Relaxed point defects in Ag2CdSiSe3S (Cm)

Each is one defect in a periodic cell, named by the atoms that it adds and removes. Nearby atoms may have rearranged, and its site needn't be the most stable one. Unless it was free, the lattice is the bulk crystal's, which may come from another functional.

Sc in place of one Si atom (Ag12Cd6S6ScSe18Si5, charge -1), loosely relaxed in r2SCAN+rVV10:
48
Lattice="3.9692 8.1486 -5.9284 4.0808 8.1486 5.9443 8.05 -8.1486 0.016" pbc="T T T"
S 11.807 -0.016 -4.317
S 7.848 4.098 -4.22
Si 10.085 -0.024 -3.068
Cd 6.006 8.144 -3.063
Cd 10.139 4.046 -2.971
Si 6.096 4.1 -3.016
Se 10.02 -1.833 -1.691
Se 1.953 1.831 -1.718
Se 10.025 1.762 -1.67
Se 5.977 10.417 -1.652
Se 5.986 -2.281 -1.637
Se 5.984 2.278 -1.642
Se 5.985 5.899 -1.616
Se 14.058 5.892 -1.648
Se 10.045 6.164 -1.504
Se 10.019 10.126 -1.501
Ag 8.001 -6.267 0.016
Ag 3.902 -2.256 -0.013
Ag 7.976 -1.939 -0.003
Ag 7.973 1.941 0
Ag 3.905 2.242 -0.014
Ag 11.966 2.218 0.009
Ag 3.904 5.941 0.004
Ag 7.989 14.402 -0.008
Ag 12.056 5.907 0.085
Ag 7.967 6.251 0.054
Ag 7.931 10.064 0.05
Ag 12.031 10.4 0.075
Se 4.092 -0.001 1.293
Se 4.427 8.159 1.376
Se 8.382 -4.099 1.465
S 8.177 -0.003 1.481
Se 8.358 4.074 1.511
Se 12.375 8.15 1.455
Se 8.404 12.258 1.475
S 3.852 4.091 1.649
S 7.919 8.164 1.645
S 11.892 4.03 1.698
Sc 6.16 -0.003 2.819
Cd 10.273 -0.004 2.844
Si 10.151 4.045 2.928
Si 2.116 4.075 2.886
Cd 6.118 4.086 2.949
Cd 10.169 8.144 2.929
Si 6.168 8.169 2.854
Cd 6.153 12.222 2.855
Se 6.036 6.379 4.238
Se 10.091 2.232 4.308

Sc in place of one Si atom (Ag12Cd6S6ScSe18Si5, charge +1), loosely relaxed in r2SCAN+rVV10:
48
Lattice="3.9692 8.1486 -5.9284 4.0808 8.1486 5.9443 8.05 -8.1486 0.016" pbc="T T T"
S 11.687 -0.005 -4.399
S 7.851 4.235 -4.311
Si 10.011 -0.049 -3.065
Cd 10.096 4.022 -3.055
Si 6.106 4.227 -3.084
Cd 6.086 -0.038 -2.869
Cd 5.495 8.209 -2.755
Sc 10.346 8.167 -2.573
Se 13.711 5.889 -1.833
Se 6.013 -2.437 -1.669
Se 10.097 1.75 -1.68
Se 5.996 2.405 -1.735
Se 6.322 10.454 -1.736
Se 10.003 -1.809 -1.617
Se 2.032 1.811 -1.6
Se 6.274 6.014 -1.635
Se 10.184 5.989 -1.366
Se 9.885 10.273 -1.319
Ag 7.788 -6.418 -0.324
Ag 7.711 14.573 -0.337
Ag 12.249 2.144 -0.237
Ag 4.093 6.006 -0.201
Ag 8.077 1.979 -0.137
Ag 3.94 -2.066 -0.045
Ag 4.035 2.269 0.048
Ag 8.024 -2.185 0.062
Ag 8.18 6.283 0.219
Ag 11.876 10.304 0.325
Ag 12.118 5.674 0.38
Ag 7.938 10.368 0.465
S 7.155 -0.034 1.015
Se 4.86 0.052 1.223
Se 4.56 8.164 1.349
Se 8.345 -4.339 1.382
Se 8.263 3.993 1.472
Se 12.295 8.038 1.489
Se 8.337 12.657 1.535
S 3.866 4.223 1.554
S 7.996 8.232 1.686
S 11.875 3.683 1.763
Si 2.107 4.065 2.736
Si 10.071 3.928 2.868
Si 6.252 8.194 2.89
Cd 6.063 4.115 2.954
Cd 6.117 12.21 2.955
Cd 10.762 -0.041 3.139
Se 9.714 2.091 4.226
Se 6.031 6.412 4.288

Sc in place of one Si atom (Ag12Cd6S6ScSe18Si5, atomic moments summing to 0.7 μB), loosely relaxed in r2SCAN+rVV10:
48
Lattice="3.9692 8.1486 -5.9284 4.0808 8.1486 5.9443 8.05 -8.1486 0.016" pbc="T T T"
S 11.821 -0.016 -4.299
S 7.87 4.109 -4.21
Si 10.087 -0.025 -3.073
Cd 10.155 4.029 -2.955
Si 6.105 4.105 -3.021
Cd 6.012 8.134 -3.039
Se 10.002 -1.832 -1.684
Se 10.016 1.749 -1.651
Se 1.953 1.819 -1.73
Se 14.062 5.883 -1.655
Se 5.988 -2.299 -1.64
Se 5.972 2.285 -1.641
Se 6 5.89 -1.596
Se 6.005 10.42 -1.643
Se 10.087 6.177 -1.513
Se 10.032 10.107 -1.513
Ag 8.006 -6.288 0.002
Ag 3.896 -2.257 -0.026
Ag 7.948 -1.933 0.005
Ag 7.939 1.932 -0.002
Ag 3.874 2.231 -0.025
Ag 11.973 2.203 -0.016
Ag 3.884 5.925 -0.018
Ag 8.006 6.234 0.025
Ag 7.958 10.079 0.045
Ag 7.974 14.418 -0.017
Ag 12.079 5.902 0.09
Ag 12.022 10.424 0.07
Se 4.078 -0.008 1.288
Se 4.448 8.142 1.357
Se 12.379 8.158 1.449
Se 8.385 -4.113 1.46
S 8.222 -0.002 1.476
Se 8.36 4.066 1.508
Se 8.415 12.273 1.474
S 3.869 4.081 1.643
S 7.945 8.154 1.633
S 11.904 4.01 1.691
Sc 6.174 -0.006 2.772
Cd 10.317 -0.001 2.849
Si 6.188 8.161 2.829
Si 10.161 4.033 2.914
Si 2.127 4.066 2.869
Cd 10.183 8.142 2.936
Cd 6.163 12.226 2.856
Cd 6.126 4.093 2.955
Se 6.036 6.387 4.246
Se 10.088 2.228 4.316
